Relaxed structures: Cmcm YSi(001) on Pnma Cr3C(001)

3 cells of YSi(001) on 2 of Cr3C(001), with [310] along [110]; the film is strained by +2.2% and −1.4% in the plane and −0.4% along its normal. The learned potential PET-MAD placed the film on the substrate, for up to three pairs of terminations. DFT then relaxed up to 6 Å on each side of the interface, with the rest of the substrate held and the rest of the film rigid, and the same atoms of each slab alone.

The interface (24 C, 72 Cr, 18 Si and 18 Y atoms), relaxed in r2SCAN+rVV10:
132
Lattice="5.187 6.5582 0 -5.187 6.5582 0 0 0 38.4" pbc="T T F"
Cr -0.253 4.919 7.429
Cr -0.253 11.477 7.429
Cr -1.687 2.986 7.532
Cr -1.692 6.846 7.535
Cr 3.495 6.846 7.535
C -3.071 8.198 7.478
C 2.116 8.198 7.478
Cr -1.687 9.545 7.532
Cr 0.937 2.961 8.204
Cr -2.707 4.918 8.179
Cr 2.48 4.918 8.179
Cr -4.252 6.878 8.205
Cr 0.935 6.878 8.205
Cr 0.937 9.519 8.204
C -0.582 1.641 8.591
C -0.582 8.199 8.591
C 0.679 4.918 9.188
C 0.679 11.477 9.188
Cr -0.939 3.663 9.611
Cr -0.941 6.178 9.611
Cr 4.246 6.178 9.611
Cr -2.426 8.202 9.566
Cr 2.761 8.202 9.566
Cr -0.939 10.221 9.611
Cr 0.156 1.641 10.449
Cr 1.666 3.673 10.45
Cr -3.52 6.168 10.445
Cr 1.667 6.168 10.445
Cr 0.156 8.199 10.449
Cr 1.666 10.231 10.45
C -1.928 4.92 10.885
C 3.26 4.92 10.885
C -3.247 8.199 11.445
C 1.94 8.199 11.445
Cr -1.679 2.897 11.845
Cr -1.678 6.942 11.844
Cr 3.509 6.942 11.844
Cr -1.679 9.455 11.845
Cr -0.148 4.921 11.875
Cr -0.148 11.48 11.875
Cr 0.904 2.916 12.69
Cr -2.723 4.919 12.715
Cr 2.464 4.919 12.715
Cr -4.283 6.921 12.69
Cr 0.904 6.921 12.69
Cr 0.904 9.474 12.69
C -0.654 1.639 13.086
C -0.654 8.198 13.086
C 0.654 4.919 13.722
C 0.654 11.477 13.722
Cr -0.904 3.642 14.119
Cr -0.904 6.195 14.119
Cr 4.283 6.195 14.119
Cr -2.464 8.198 14.093
Cr 2.723 8.198 14.093
Cr -0.904 10.2 14.119
Cr 1.694 3.655 14.935
Cr -3.49 6.185 14.934
Cr 1.694 6.183 14.935
Cr 1.698 10.211 14.934
Cr 0.139 1.633 14.951
Cr 0.139 8.204 14.951
C -1.942 4.918 15.368
C 3.251 4.919 15.362
C -3.239 8.2 15.946
C 1.947 8.195 15.946
Cr -1.667 2.906 16.336
Cr -0.13 4.918 16.318
Cr -1.666 6.93 16.334
Cr 3.522 6.924 16.343
Cr -1.665 9.472 16.342
Cr -0.117 11.477 16.312
Cr 0.924 2.927 17.145
Cr 0.925 6.91 17.145
Cr 2.454 4.919 17.244
Cr -4.251 6.919 17.161
Cr 0.937 9.477 17.162
Cr -2.762 4.918 17.253
C -0.643 1.631 17.554
C -0.643 8.207 17.551
C 0.594 4.919 18.187
C 0.588 11.476 18.19
Cr -0.979 3.579 18.532
Cr 4.23 6.223 18.539
Cr -0.98 6.258 18.531
Cr -2.498 8.226 18.531
Cr 2.689 8.17 18.535
Cr -0.958 10.172 18.539
C -2.153 4.918 19.236
Cr 0.265 1.707 19.327
Cr 0.261 8.131 19.325
Cr 1.693 3.643 19.401
C 3.141 4.919 19.449
Cr -3.562 6.245 19.44
Cr 1.694 6.197 19.402
Cr 1.625 10.15 19.442
Y -0.994 4.924 21.304
Si 1.067 2.541 21.437
Y 4.033 7.011 21.413
Si 1.069 7.307 21.435
Y -1.154 9.393 21.412
Si 1.194 11.48 21.511
Y 1.799 4.923 23.259
Si -0.418 2.742 23.351
Y -3.356 7.074 23.367
Si -0.417 7.104 23.35
Y 1.831 9.33 23.368
Si -0.404 11.481 23.355
Si 1.139 2.74 25.265
Y -1.093 4.924 25.268
Si 1.139 7.105 25.265
Y 4.081 7.112 25.26
Y -1.106 9.293 25.26
Si 1.146 11.48 25.307
Si -0.453 2.739 27.173
Y 1.773 4.921 27.193
Y -3.414 7.107 27.193
Si -0.453 7.111 27.173
Y 1.773 9.293 27.193
Si -0.453 11.483 27.173
Si 1.092 2.74 29.113
Y -1.147 4.924 29.109
Si 1.092 7.112 29.113
Y 4.04 7.11 29.109
Y -1.147 9.296 29.109
Si 1.092 11.484 29.113
Si -0.329 2.738 31.038
Y 1.691 4.925 31.002
Y -3.496 7.111 31.002
Si -0.329 7.11 31.038
Y 1.691 9.297 31.002
Si -0.329 11.482 31.038

The strained slab of Cmcm YSi(001) alone (18 Si and 18 Y atoms), relaxed in r2SCAN+rVV10:
36
Lattice="5.187 6.5582 0 -5.187 6.5582 0 0 0 23.04" pbc="T T F"
Si 1.113 2.736 6.665
Y -0.901 4.922 6.714
Si 1.113 7.108 6.665
Y 4.286 7.108 6.715
Y -0.901 9.294 6.715
Si 1.113 11.48 6.665
Si -0.271 2.736 8.612
Y 1.934 4.922 8.616
Y -3.253 7.108 8.616
Si -0.271 7.108 8.612
Y 1.934 9.294 8.616
Si -0.271 11.48 8.612
Y -0.987 4.922 10.527
Y 4.2 7.109 10.527
Y -0.987 9.295 10.527
Si 1.256 2.735 10.567
Si 1.256 7.107 10.567
Si 1.256 11.479 10.567
Si -0.338 2.738 12.459
Y 1.888 4.919 12.479
Y -3.299 7.105 12.479
Si -0.338 7.11 12.459
Y 1.888 9.291 12.479
Si -0.338 11.482 12.459
Si 1.207 2.738 14.399
Y -1.032 4.923 14.395
Si 1.207 7.11 14.399
Y 4.155 7.109 14.395
Y -1.032 9.295 14.395
Si 1.207 11.483 14.399
Si -0.214 2.737 16.324
Y 1.806 4.924 16.288
Y -3.381 7.11 16.288
Si -0.214 7.109 16.324
Y 1.806 9.296 16.288
Si -0.214 11.481 16.324

The interface (24 C, 72 Cr, 18 Si and 18 Y atoms), relaxed in r2SCAN+rVV10:
132
Lattice="5.187 6.5582 0 -5.187 6.5582 0 0 0 38.4" pbc="T T F"
C -1.737 4.922 7.117
C 3.45 4.922 7.117
Cr -1.729 3.005 7.917
Cr -1.73 6.834 7.918
Cr 3.457 6.834 7.918
C -3.082 8.199 7.949
C 2.105 8.2 7.949
Cr -1.729 9.563 7.917
Cr -0.107 4.922 7.98
Cr -0.107 11.48 7.98
Cr 0.929 2.942 8.742
Cr -2.792 4.92 8.678
Cr 2.395 4.92 8.678
Cr -4.258 6.899 8.741
Cr 0.929 6.899 8.741
Cr 0.929 9.5 8.742
C -0.613 1.641 9.057
C -0.613 8.199 9.057
C 0.641 4.917 9.808
C 0.641 11.475 9.808
Cr -0.961 3.642 10.097
Cr -0.962 6.196 10.098
Cr 4.225 6.196 10.098
Cr -2.423 8.199 10.066
Cr 2.764 8.199 10.066
Cr -0.961 10.2 10.097
Cr 0.134 1.639 10.952
Cr 1.677 3.652 10.961
Cr -3.512 6.187 10.96
Cr 1.675 6.187 10.96
Cr 0.134 8.197 10.952
Cr 1.677 10.21 10.961
C -1.923 4.918 11.372
C 3.264 4.918 11.372
C -3.249 8.199 11.941
C 1.938 8.199 11.941
Cr -0.129 4.919 12.346
Cr -0.129 11.477 12.346
Cr -1.69 2.916 12.371
Cr -1.69 6.921 12.371
Cr 3.497 6.921 12.371
Cr -1.69 9.474 12.371
Cr 0.904 2.916 13.178
Cr -2.723 4.919 13.203
Cr 2.464 4.919 13.203
Cr -4.283 6.921 13.178
Cr 0.904 6.921 13.178
Cr 0.904 9.474 13.178
C -0.654 1.639 13.574
C -0.654 8.198 13.574
C 0.654 4.919 14.21
C 0.654 11.477 14.21
Cr -0.904 3.642 14.606
Cr -0.904 6.195 14.606
Cr 4.283 6.195 14.606
Cr -2.464 8.198 14.581
Cr 2.723 8.198 14.581
Cr -0.904 10.2 14.606
Cr 0.147 1.654 15.423
Cr 1.666 3.639 15.449
Cr 1.713 6.199 15.403
Cr 0.128 8.201 15.449
Cr 1.707 10.188 15.403
Cr -3.541 6.196 15.453
C -1.961 4.934 15.773
C 3.244 4.907 15.809
C 1.969 8.189 16.442
C -3.299 8.191 16.45
Cr -0.171 4.811 16.78
Cr -1.724 6.912 16.801
Cr -1.716 9.456 16.821
Cr -0.142 11.489 16.786
Cr 3.616 6.94 16.865
Cr -1.617 2.803 16.966
Cr 0.886 6.881 17.579
Cr 0.925 9.452 17.627
Cr 0.854 2.85 17.749
Cr -2.715 4.783 17.65
Cr 2.462 5.033 17.69
Cr -4.341 6.947 17.745
C -0.676 8.182 17.947
C -0.599 1.642 18.638
C 0.619 4.981 18.59
C 0.645 11.352 18.597
Cr 2.542 7.856 18.775
Cr -0.97 6.241 18.894
Cr -0.966 10.121 18.902
Cr -2.384 8.172 19.18
Cr -0.855 3.73 19.293
Cr 4.409 6.099 19.303
Cr 1.985 3.858 19.592
Cr -3.183 5.916 19.595
Cr 0.212 8.169 19.716
Cr 1.327 10.281 20.145
Cr 0.845 1.628 20.166
Cr 1.299 6.068 20.155
Si 0.49 3.791 21.508
Si -4.674 6.022 21.514
Y 3.557 8.19 21.569
Y -1.466 10.251 21.747
Y -1.473 6.107 21.752
Si 0.775 8.178 21.92
Y -3.831 8.182 23.523
Si -0.789 3.813 23.611
Y 1.435 5.921 23.614
Si 4.396 5.989 23.599
Y 1.438 10.439 23.609
Si -0.803 8.182 23.712
Si 0.769 3.787 25.522
Si -4.415 6.015 25.52
Y -1.468 5.983 25.532
Y 3.716 8.18 25.514
Y -1.467 10.381 25.526
Si 0.774 8.181 25.563
Si -0.808 3.811 27.433
Si 4.379 5.997 27.433
Si -0.808 8.184 27.433
Y 1.418 5.993 27.454
Y -3.769 8.179 27.454
Y 1.418 10.365 27.454
Si 0.737 3.812 29.373
Si -4.45 5.998 29.373
Y -1.502 5.996 29.369
Si 0.737 8.184 29.373
Y 3.685 8.182 29.369
Y -1.502 10.368 29.369
Si -0.684 3.81 31.299
Y 1.336 5.997 31.262
Si 4.503 5.996 31.299
Y -3.851 8.183 31.262
Si -0.684 8.182 31.299
Y 1.336 10.37 31.262

The interface (24 C, 72 Cr, 18 Si and 18 Y atoms), relaxed in r2SCAN+rVV10:
132
Lattice="5.187 6.5582 0 -5.187 6.5582 0 0 0 38.4" pbc="T T F"
Cr -0.24 4.915 7.457
Cr -0.24 11.473 7.457
Cr -1.814 3 7.58
Cr -1.837 6.865 7.593
Cr 3.35 6.865 7.593
Cr -1.814 9.558 7.58
Cr -2.721 4.921 8.163
Cr 2.466 4.921 8.163
Cr 0.998 2.911 8.271
Cr -4.202 6.924 8.277
Cr 0.985 6.925 8.277
Cr 0.998 9.469 8.271
C -0.622 1.646 8.614
C -0.622 8.204 8.614
C 0.682 4.917 9.195
C 0.682 11.475 9.195
Cr -0.921 3.642 9.588
Cr -0.924 6.196 9.586
Cr 4.263 6.196 9.586
Cr -2.427 8.199 9.639
Cr 2.76 8.199 9.639
Cr -0.921 10.2 9.588
Cr 0.146 1.639 10.498
Cr 1.673 3.676 10.466
Cr -3.515 6.162 10.463
Cr 1.672 6.162 10.463
Cr 0.146 8.197 10.498
Cr 1.673 10.235 10.466
C -1.908 4.919 10.883
C 3.279 4.919 10.883
C -3.248 8.199 11.491
C 1.939 8.199 11.491
Cr -1.674 2.909 11.874
Cr -0.148 4.921 11.886
Cr -1.673 6.93 11.873
Cr 3.514 6.93 11.873
Cr -1.674 9.467 11.874
Cr -0.148 11.479 11.886
Cr 0.904 2.916 12.71
Cr -2.723 4.919 12.736
Cr 2.464 4.919 12.736
Cr -4.283 6.921 12.71
Cr 0.904 6.921 12.71
Cr 0.904 9.474 12.71
C -0.654 1.639 13.107
C -0.654 8.198 13.107
C 0.654 4.919 13.743
C 0.654 11.477 13.743
Cr -0.904 3.642 14.139
Cr -0.904 6.195 14.139
Cr 4.283 6.195 14.139
Cr -2.464 8.198 14.114
Cr 2.723 8.198 14.114
Cr -0.904 10.2 14.139
Cr 0.138 1.634 14.976
Cr 1.692 3.651 14.95
Cr -3.492 6.185 14.951
Cr 1.692 6.187 14.951
Cr 0.138 8.204 14.976
Cr 1.695 10.211 14.951
C -1.938 4.919 15.392
C 3.251 4.919 15.375
C -3.238 8.193 15.973
C 1.949 8.203 15.973
Cr -0.115 4.919 16.332
Cr -0.12 11.477 16.344
Cr -1.676 2.916 16.357
Cr -1.676 6.922 16.357
Cr 3.508 6.915 16.354
Cr -1.679 9.481 16.354
Cr 0.936 2.922 17.181
Cr -4.236 6.901 17.193
Cr 0.936 6.916 17.182
Cr 0.951 9.495 17.193
Cr -2.767 4.919 17.28
Cr 2.449 4.919 17.255
C -0.649 1.625 17.52
C -0.649 8.213 17.52
C 0.595 4.919 18.207
C 0.603 11.477 18.24
Cr 4.248 6.216 18.548
Cr -0.939 10.181 18.548
Cr -0.941 3.594 18.551
Cr -0.941 6.244 18.55
Cr -2.478 8.234 18.567
Cr 2.709 8.162 18.566
C -2.138 4.919 19.249
Cr 0.18 1.672 19.324
Cr 0.18 8.167 19.323
Cr 1.704 3.63 19.398
Cr 1.704 6.208 19.399
C 3.143 4.919 19.48
Cr -3.534 6.249 19.519
Cr 1.653 10.148 19.519
C -3.308 8.18 20.376
C 1.878 8.217 20.375
Y -1.178 4.92 21.378
Y 3.801 7.075 21.383
Y -1.385 9.327 21.382
Si 0.798 2.765 21.453
Si 0.797 7.075 21.453
Si 1.005 11.478 21.472
Y -3.53 7.112 23.202
Y 1.656 9.287 23.203
Y 1.665 4.921 23.313
Si -0.565 11.48 23.309
Si -0.613 2.686 23.384
Si -0.613 7.156 23.384
Si 0.99 2.725 25.242
Y -1.261 4.922 25.222
Si 0.99 7.116 25.242
Y 3.927 7.089 25.226
Y -1.26 9.312 25.226
Si 1 11.479 25.233
Si -0.602 2.737 27.129
Y 1.624 4.919 27.149
Y -3.563 7.105 27.149
Si -0.602 7.11 27.129
Y 1.624 9.291 27.149
Si -0.602 11.482 27.129
Si 0.943 2.738 29.069
Y -1.296 4.922 29.065
Si 0.943 7.11 29.069
Y 3.891 7.108 29.065
Y -1.296 9.294 29.065
Si 0.943 11.482 29.069
Si -0.478 2.736 30.994
Y 1.542 4.924 30.958
Y -3.645 7.11 30.958
Si -0.478 7.108 30.994
Y 1.542 9.296 30.958
Si -0.478 11.481 30.994
